Relaxed structures from a DFT study of Sn on Ga's site at the Ga core of the Lomer edge dislocation in GaP (F-43m)

They can include metastable forms and reference structures, such as a clean host or a free molecule. Learned potentials proposed many of the starting structures, and made any amorphous part.

The defect in the perfect supercell (Ga287P288Sn), relaxed in r2SCAN:
576
Lattice="20.0321 -18.8864 0 20.0321 18.8864 0 0 0 15.4207" pbc="T T T"
P 20.032 -16.524 0
Ga 22.258 -15.739 0.001
P 15.58 -13.375 -0.001
P 22.256 -13.378 0.001
Ga 17.806 -12.589 0
Ga 24.481 -12.593 0.002
P 11.128 -10.229 -0.001
P 17.805 -10.229 0
P 24.478 -10.232 0.003
Ga 13.354 -9.442 0
Ga 20.03 -9.443 0.002
Ga 26.702 -9.448 0.008
P 13.354 -7.082 0
P 20.029 -7.082 0.002
P 26.684 -7.085 0.01
Ga 8.904 -6.295 -0.001
Ga 15.579 -6.296 0.001
Ga 22.252 -6.294 0.002
Ga 28.891 -6.283 0.044
P 8.904 -3.934 0
P 15.58 -3.935 0.001
P 22.255 -3.934 0.001
P 28.925 -3.928 0.002
P 35.619 -3.929 0.003
Ga 4.454 -3.147 -0.001
Ga 11.129 -3.149 0.001
Ga 17.805 -3.149 0.002
Ga 24.478 -3.145 0.002
Ga 31.135 -3.113 0.039
P 4.452 -0.787 0
P 11.129 -0.788 0.001
P 17.806 -0.789 0.002
P 24.481 -0.785 0
P 31.155 -0.764 0.004
P 37.841 -0.783 -0.001
Ga 0.004 0.003 -0.001
Ga 6.678 -0.002 0.001
Ga 13.355 -0.003 0.001
Ga 20.031 -0.001 0.001
Ga 26.704 0.004 0.001
Ga 33.388 0.008 0.003
P 6.677 2.359 0.001
P 13.356 2.358 0.002
P 20.033 2.36 0.001
P 26.708 2.363 -0.001
P 33.386 2.366 -0.001
Ga 8.903 3.142 0.002
Ga 15.582 3.141 0.002
Ga 22.258 3.148 0
Ga 28.932 3.153 -0.001
Ga 35.613 3.152 -0.001
P 8.901 5.504 0.004
P 15.584 5.502 0.003
P 22.259 5.508 -0.001
Ga 11.129 6.28 0.004
Ga 17.81 6.29 0
Ga 24.484 6.296 -0.001
P 11.127 8.648 0.007
P 17.811 8.653 0
P 24.485 8.657 -0.001
Ga 13.365 9.383 0.015
Ga 20.038 9.442 -0.001
P 20.039 11.803 -0.001
P 26.711 11.805 -0.001
Ga 15.638 12.601 0.011
P 22.26 14.952 -0.001
Ga 17.819 15.745 0
P 13.425 11.752 0.115
Ga 18.92 -15.737 1.927
P 18.918 -13.377 1.928
P 25.595 -13.379 1.929
Ga 14.467 -12.589 1.927
Ga 21.143 -12.591 1.929
P 14.467 -10.229 1.927
P 21.142 -10.231 1.929
P 27.819 -10.233 1.932
Ga 10.016 -9.442 1.926
Ga 16.692 -9.442 1.928
Ga 23.366 -9.444 1.931
P 10.017 -7.082 1.926
P 16.692 -7.082 1.928
P 23.359 -7.083 1.933
P 30.042 -7.086 1.936
Ga 12.242 -6.296 1.927
Ga 18.916 -6.296 1.929
Ga 25.578 -6.292 1.94
P 5.566 -3.934 1.927
P 12.242 -3.935 1.928
P 18.918 -3.935 1.929
P 25.59 -3.933 1.93
P 32.275 -3.929 1.932
Ga 7.792 -3.148 1.927
Ga 14.467 -3.149 1.928
Ga 21.142 -3.147 1.929
Ga 27.81 -3.14 1.937
Ga 34.504 -3.139 1.932
P 1.115 -0.786 1.927
P 7.791 -0.788 1.928
P 14.468 -0.788 1.929
P 21.144 -0.787 1.929
P 27.817 -0.782 1.929
P 34.5 -0.783 1.927
Ga 3.341 0 1.927
Ga 10.017 -0.003 1.929
Ga 16.693 -0.003 1.929
Ga 23.367 0.002 1.928
Ga 30.038 0.016 1.935
Ga 36.729 0.004 1.927
P 3.339 2.361 1.928
P 10.016 2.358 1.93
P 16.695 2.358 1.929
P 23.37 2.362 1.927
P 30.045 2.371 1.928
P 36.725 2.363 1.926
Ga 5.565 3.146 1.929
Ga 12.243 3.141 1.93
Ga 18.92 3.145 1.928
Ga 25.594 3.15 1.927
Ga 32.273 3.153 1.927
P 12.244 5.503 1.931
P 18.921 5.507 1.928
P 25.596 5.51 1.926
P 32.273 5.512 1.926
Ga 7.788 6.291 1.931
Ga 14.473 6.277 1.936
Ga 21.147 6.295 1.927
Ga 27.821 6.299 1.926
P 14.478 8.638 1.943
P 21.147 8.656 1.926
P 27.822 8.658 1.926
Ga 10.01 9.436 1.935
Ga 16.702 9.437 1.929
Ga 23.373 9.444 1.926
P 16.713 11.8 1.94
P 23.374 11.805 1.926
Ga 18.939 12.592 1.931
Ga 25.6 12.592 1.926
P 18.924 14.953 1.927
Ga 21.151 15.74 1.927
Ga 32.256 -6.284 1.975
P 20.032 -16.525 3.855
Ga 22.258 -15.738 3.856
P 15.579 -13.376 3.854
P 22.257 -13.378 3.856
Ga 17.805 -12.59 3.855
Ga 24.482 -12.592 3.857
P 11.128 -10.228 3.854
P 17.804 -10.23 3.856
P 24.481 -10.23 3.857
Ga 13.354 -9.442 3.855
Ga 20.029 -9.443 3.857
Ga 26.705 -9.444 3.86
P 13.354 -7.082 3.855
P 20.026 -7.083 3.858
P 26.703 -7.083 3.859
Ga 8.905 -6.295 3.854
Ga 15.579 -6.296 3.856
Ga 22.249 -6.295 3.86
Ga 28.925 -6.292 3.864
P 8.904 -3.934 3.855
P 15.58 -3.935 3.856
P 22.254 -3.934 3.857
P 28.932 -3.933 3.856
P 35.615 -3.933 3.855
Ga 4.455 -3.147 3.854
Ga 11.13 -3.149 3.856
Ga 17.805 -3.149 3.857
Ga 24.477 -3.145 3.858
Ga 31.155 -3.14 3.861
P 4.453 -0.786 3.855
P 11.13 -0.788 3.857
P 17.806 -0.789 3.856
P 24.48 -0.785 3.856
P 31.159 -0.781 3.854
P 37.84 -0.785 3.854
Ga 0.002 0.002 3.854
Ga 6.679 0 3.855
Ga 13.355 -0.004 3.857
Ga 20.031 -0.001 3.856
Ga 26.704 0.004 3.857
Ga 33.385 0.005 3.855
P 6.678 2.36 3.856
P 13.356 2.358 3.857
P 20.033 2.36 3.855
P 26.707 2.364 3.854
P 33.386 2.364 3.854
Ga 8.903 3.145 3.857
Ga 15.584 3.139 3.859
Ga 22.258 3.148 3.855
Ga 28.931 3.155 3.856
Ga 35.612 3.15 3.854
P 8.903 5.506 3.858
P 15.586 5.499 3.861
P 22.259 5.508 3.854
P 28.933 5.514 3.854
Ga 11.129 6.29 3.858
Ga 17.811 6.291 3.857
Ga 24.484 6.296 3.854
Ga 31.159 6.298 3.854
P 11.128 8.653 3.859
P 17.811 8.653 3.857
P 24.485 8.657 3.853
Ga 13.354 9.435 3.86
Ga 20.038 9.442 3.855
Ga 26.71 9.445 3.853
P 13.361 11.799 3.868
P 20.042 11.803 3.858
P 26.712 11.805 3.853
Ga 15.586 12.594 3.858
Ga 22.266 12.592 3.855
P 22.261 14.953 3.854
Ga 17.811 15.742 3.853
Ga 18.92 -15.737 5.782
P 18.918 -13.377 5.782
P 25.596 -13.378 5.784
Ga 14.467 -12.589 5.782
Ga 21.144 -12.591 5.784
P 14.466 -10.229 5.782
P 21.143 -10.23 5.784
P 27.82 -10.231 5.785
Ga 10.016 -9.441 5.782
Ga 16.692 -9.443 5.783
Ga 23.367 -9.443 5.784
P 10.017 -7.081 5.782
P 16.69 -7.083 5.784
P 23.366 -7.082 5.784
P 30.046 -7.083 5.784
Ga 12.242 -6.296 5.783
Ga 18.913 -6.295 5.785
Ga 25.588 -6.293 5.785
Ga 32.269 -6.291 5.782
P 5.567 -3.934 5.782
P 12.242 -3.935 5.783
P 18.917 -3.935 5.785
P 25.593 -3.933 5.784
P 32.274 -3.932 5.781
Ga 7.793 -3.148 5.782
Ga 14.467 -3.149 5.784
Ga 21.141 -3.147 5.784
Ga 27.815 -3.143 5.783
Ga 34.499 -3.143 5.781
P 1.114 -0.786 5.781
P 7.792 -0.787 5.783
P 14.468 -0.789 5.784
P 21.143 -0.787 5.784
P 27.819 -0.784 5.782
P 34.499 -0.784 5.78
Ga 3.341 0 5.782
Ga 10.017 -0.002 5.784
Ga 16.694 -0.005 5.785
Ga 23.366 0.003 5.783
Ga 30.043 0.007 5.78
Ga 36.727 0.003 5.78
P 3.339 2.361 5.783
P 10.017 2.359 5.785
P 16.697 2.354 5.785
P 23.369 2.362 5.782
P 30.046 2.365 5.78
P 36.725 2.362 5.781
Ga 5.565 3.147 5.784
Ga 12.242 3.143 5.784
Ga 18.921 3.145 5.783
Ga 25.593 3.151 5.782
Ga 32.272 3.151 5.781
P 12.243 5.506 5.784
P 18.923 5.506 5.783
P 25.596 5.511 5.781
P 32.273 5.511 5.781
Ga 7.789 6.293 5.785
Ga 14.469 6.289 5.784
Ga 21.148 6.294 5.782
Ga 27.82 6.301 5.781
P 14.471 8.651 5.784
P 21.149 8.655 5.781
P 27.822 8.66 5.781
Ga 10.011 9.442 5.785
Ga 16.697 9.441 5.782
Ga 23.375 9.443 5.781
P 16.699 11.803 5.781
P 23.378 11.804 5.781
Ga 18.926 12.592 5.781
Ga 25.603 12.592 5.781
P 18.922 14.953 5.78
Ga 21.149 15.74 5.781
P 20.032 -16.524 7.71
Ga 22.258 -15.738 7.71
P 15.579 -13.376 7.709
P 22.257 -13.377 7.711
Ga 17.805 -12.59 7.71
Ga 24.482 -12.592 7.711
P 11.128 -10.228 7.709
P 17.804 -10.23 7.711
P 24.481 -10.23 7.712
Ga 13.354 -9.442 7.71
Ga 20.029 -9.443 7.711
Ga 26.705 -9.443 7.711
P 13.354 -7.082 7.711
P 20.027 -7.083 7.711
P 26.703 -7.082 7.711
Ga 8.905 -6.295 7.71
Ga 15.579 -6.296 7.711
Ga 22.25 -6.295 7.709
Ga 28.925 -6.292 7.704
P 8.904 -3.934 7.71
P 15.58 -3.935 7.712
P 22.255 -3.934 7.711
P 28.932 -3.933 7.709
P 35.616 -3.932 7.706
Ga 4.455 -3.147 7.709
Ga 11.13 -3.149 7.711
Ga 17.805 -3.15 7.713
Ga 24.478 -3.145 7.709
Ga 31.155 -3.139 7.701
P 4.453 -0.786 7.71
P 11.129 -0.788 7.712
P 17.806 -0.79 7.713
P 24.48 -0.785 7.709
P 31.159 -0.781 7.706
P 37.84 -0.785 7.708
Ga 0.002 0.002 7.708
Ga 6.679 0 7.71
Ga 13.355 -0.003 7.711
Ga 20.031 -0.001 7.712
Ga 26.704 0.004 7.708
Ga 33.385 0.005 7.706
P 6.678 2.361 7.711
P 13.356 2.358 7.711
P 20.033 2.36 7.711
P 26.707 2.364 7.708
P 33.386 2.364 7.708
Ga 8.904 3.145 7.712
Ga 15.583 3.14 7.71
Ga 22.258 3.148 7.71
Ga 28.931 3.155 7.705
Ga 35.612 3.15 7.708
P 8.903 5.507 7.712
P 15.586 5.5 7.708
P 22.259 5.508 7.71
P 28.933 5.514 7.707
Ga 11.129 6.29 7.711
Ga 17.811 6.291 7.71
Ga 24.484 6.296 7.709
Ga 31.159 6.299 7.708
P 11.129 8.653 7.71
P 17.811 8.653 7.707
P 24.485 8.657 7.709
Ga 13.355 9.436 7.708
Ga 20.038 9.442 7.708
Ga 26.71 9.445 7.709
P 13.362 11.8 7.697
P 20.043 11.803 7.704
P 26.712 11.806 7.71
Ga 15.588 12.595 7.705
Ga 22.267 12.592 7.707
P 22.261 14.953 7.708
Ga 17.811 15.742 7.707
Ga 18.92 -15.737 9.637
P 18.918 -13.377 9.637
P 25.596 -13.378 9.639
Ga 14.467 -12.589 9.636
Ga 21.143 -12.591 9.638
P 14.467 -10.229 9.637
P 21.142 -10.231 9.639
P 27.82 -10.232 9.639
Ga 10.016 -9.442 9.637
Ga 16.692 -9.442 9.638
Ga 23.366 -9.444 9.638
P 10.017 -7.082 9.637
P 16.692 -7.082 9.639
P 23.36 -7.083 9.637
P 30.042 -7.086 9.633
Ga 12.242 -6.296 9.638
Ga 18.916 -6.296 9.639
Ga 25.578 -6.292 9.631
Ga 32.256 -6.281 9.588
P 5.566 -3.934 9.637
P 12.242 -3.935 9.639
P 18.918 -3.936 9.64
P 25.59 -3.932 9.637
P 32.275 -3.927 9.63
Ga 7.792 -3.148 9.637
Ga 14.467 -3.149 9.639
Ga 21.142 -3.147 9.639
Ga 27.811 -3.139 9.63
Ga 34.504 -3.139 9.629
P 1.115 -0.786 9.636
P 7.791 -0.787 9.638
P 14.468 -0.788 9.639
P 21.144 -0.787 9.639
P 27.818 -0.781 9.635
P 34.501 -0.783 9.634
Ga 3.342 0.001 9.637
Ga 10.017 -0.003 9.639
Ga 16.694 -0.003 9.64
Ga 23.367 0.002 9.637
Ga 30.039 0.017 9.626
Ga 36.729 0.004 9.634
P 3.339 2.361 9.638
P 10.017 2.358 9.639
P 16.695 2.358 9.639
P 23.37 2.362 9.638
P 30.045 2.372 9.633
P 36.725 2.363 9.636
Ga 5.565 3.146 9.638
Ga 12.243 3.141 9.639
Ga 18.92 3.145 9.638
Ga 25.594 3.15 9.636
Ga 32.273 3.153 9.634
P 12.244 5.504 9.637
P 18.921 5.507 9.638
P 25.596 5.51 9.637
P 32.273 5.512 9.636
Ga 7.789 6.291 9.639
Ga 14.473 6.278 9.635
Ga 21.147 6.295 9.637
Ga 27.821 6.299 9.636
P 14.478 8.64 9.626
P 21.148 8.656 9.636
P 27.822 8.658 9.636
Ga 10.011 9.437 9.633
Ga 16.703 9.437 9.636
Ga 23.374 9.444 9.636
P 16.714 11.8 9.622
P 23.374 11.805 9.636
Ga 18.939 12.593 9.63
Ga 25.6 12.592 9.636
P 18.925 14.953 9.633
Ga 21.152 15.741 9.636
P 13.427 11.756 11.449
Ga 28.895 -6.283 11.527
Ga 31.135 -3.111 11.522
P 20.032 -16.524 11.565
Ga 22.259 -15.738 11.565
P 15.58 -13.375 11.564
P 22.256 -13.378 11.566
Ga 17.806 -12.589 11.565
Ga 24.481 -12.593 11.566
P 11.128 -10.229 11.565
P 17.805 -10.229 11.566
P 24.479 -10.231 11.566
Ga 13.354 -9.442 11.565
Ga 20.03 -9.443 11.567
Ga 26.703 -9.448 11.563
P 13.354 -7.082 11.566
P 20.029 -7.082 11.567
P 26.686 -7.085 11.561
Ga 8.904 -6.295 11.565
Ga 15.579 -6.296 11.566
Ga 22.252 -6.295 11.567
P 8.904 -3.934 11.565
P 15.58 -3.935 11.567
P 22.255 -3.934 11.567
P 28.926 -3.928 11.562
P 35.62 -3.929 11.557
Ga 4.454 -3.147 11.564
Ga 11.129 -3.149 11.566
Ga 17.805 -3.149 11.567
Ga 24.478 -3.145 11.565
P 4.452 -0.787 11.565
P 11.129 -0.788 11.567
P 17.806 -0.789 11.567
P 24.481 -0.785 11.565
P 31.155 -0.762 11.556
P 37.842 -0.783 11.562
Ga 0.005 0.003 11.563
Ga 6.679 -0.001 11.565
Ga 13.355 -0.003 11.567
Ga 20.031 -0.001 11.566
Ga 26.704 0.004 11.563
Ga 33.388 0.009 11.558
P 6.677 2.36 11.566
P 13.356 2.358 11.567
P 20.033 2.36 11.566
P 26.708 2.363 11.564
P 33.386 2.367 11.563
Ga 8.903 3.142 11.567
Ga 15.583 3.141 11.567
Ga 22.258 3.148 11.565
Ga 28.932 3.153 11.563
Ga 35.613 3.152 11.563
P 8.901 5.505 11.567
P 15.585 5.502 11.566
P 22.259 5.508 11.565
P 28.934 5.512 11.564
Ga 11.129 6.281 11.565
Ga 17.811 6.29 11.566
Ga 24.484 6.296 11.564
Ga 31.16 6.298 11.564
P 11.127 8.648 11.562
P 17.812 8.653 11.564
P 24.485 8.657 11.564
Ga 13.364 9.387 11.555
Ga 20.039 9.442 11.564
Ga 26.71 9.445 11.564
P 20.039 11.803 11.562
P 26.711 11.805 11.564
Ga 15.64 12.602 11.551
Ga 22.265 12.592 11.563
P 22.261 14.953 11.564
Ga 17.82 15.745 11.56
Ga 18.923 -15.734 13.492
P 18.92 -13.374 13.493
P 25.59 -13.384 13.494
Ga 14.467 -12.589 13.492
Ga 21.145 -12.589 13.494
P 14.467 -10.229 13.493
P 21.144 -10.229 13.495
P 27.804 -10.245 13.496
Ga 10.016 -9.442 13.492
Ga 16.692 -9.443 13.493
Ga 23.368 -9.443 13.494
P 10.016 -7.082 13.492
P 16.692 -7.082 13.494
P 23.365 -7.082 13.495
P 29.908 -7.13 13.497
Ga 12.242 -6.296 13.493
Ga 18.916 -6.295 13.495
Ga 25.584 -6.29 13.495
Sn 32.271 -6.293 13.493
P 5.566 -3.934 13.492
P 12.242 -3.935 13.494
P 18.918 -3.935 13.495
P 25.591 -3.932 13.494
P 32.272 -3.786 13.49
Ga 7.792 -3.148 13.493
Ga 14.467 -3.149 13.494
Ga 21.142 -3.147 13.494
Ga 27.81 -3.139 13.492
Ga 34.548 -3.113 13.49
P 1.114 -0.786 13.492
P 7.791 -0.787 13.493
P 14.468 -0.788 13.494
P 21.144 -0.787 13.494
P 27.818 -0.782 13.492
P 34.507 -0.764 13.49
Ga 3.34 -0.001 13.493
Ga 10.017 -0.003 13.494
Ga 16.694 -0.004 13.495
Ga 23.367 0.002 13.493
Ga 30.039 0.01 13.491
Ga 36.738 0.014 13.49
P 3.337 2.359 13.494
P 10.016 2.359 13.495
P 16.695 2.357 13.495
P 23.37 2.362 13.493
P 30.046 2.367 13.491
P 36.729 2.37 13.492
Ga 5.563 3.142 13.494
Ga 12.243 3.141 13.495
Ga 18.92 3.145 13.494
Ga 25.594 3.15 13.492
Ga 32.273 3.152 13.491
P 12.243 5.504 13.495
P 18.921 5.506 13.493
P 25.596 5.51 13.492
P 32.273 5.511 13.492
Ga 7.782 6.279 13.496
Ga 14.472 6.28 13.495
Ga 21.147 6.295 13.492
Ga 27.821 6.299 13.491
P 14.476 8.647 13.494
P 21.148 8.656 13.492
P 27.822 8.658 13.491
Ga 10 9.387 13.495
Ga 16.704 9.436 13.493
Ga 23.374 9.444 13.492
P 16.705 11.8 13.492
P 23.374 11.804 13.491
Ga 18.936 12.593 13.491
Ga 25.6 12.592 13.492
P 18.923 14.953 13.491
Ga 21.151 15.74 13.492
P 28.934 5.512 15.419
Ga 31.16 6.298 15.419
Ga 26.71 9.445 15.419
Ga 22.265 12.592 15.419
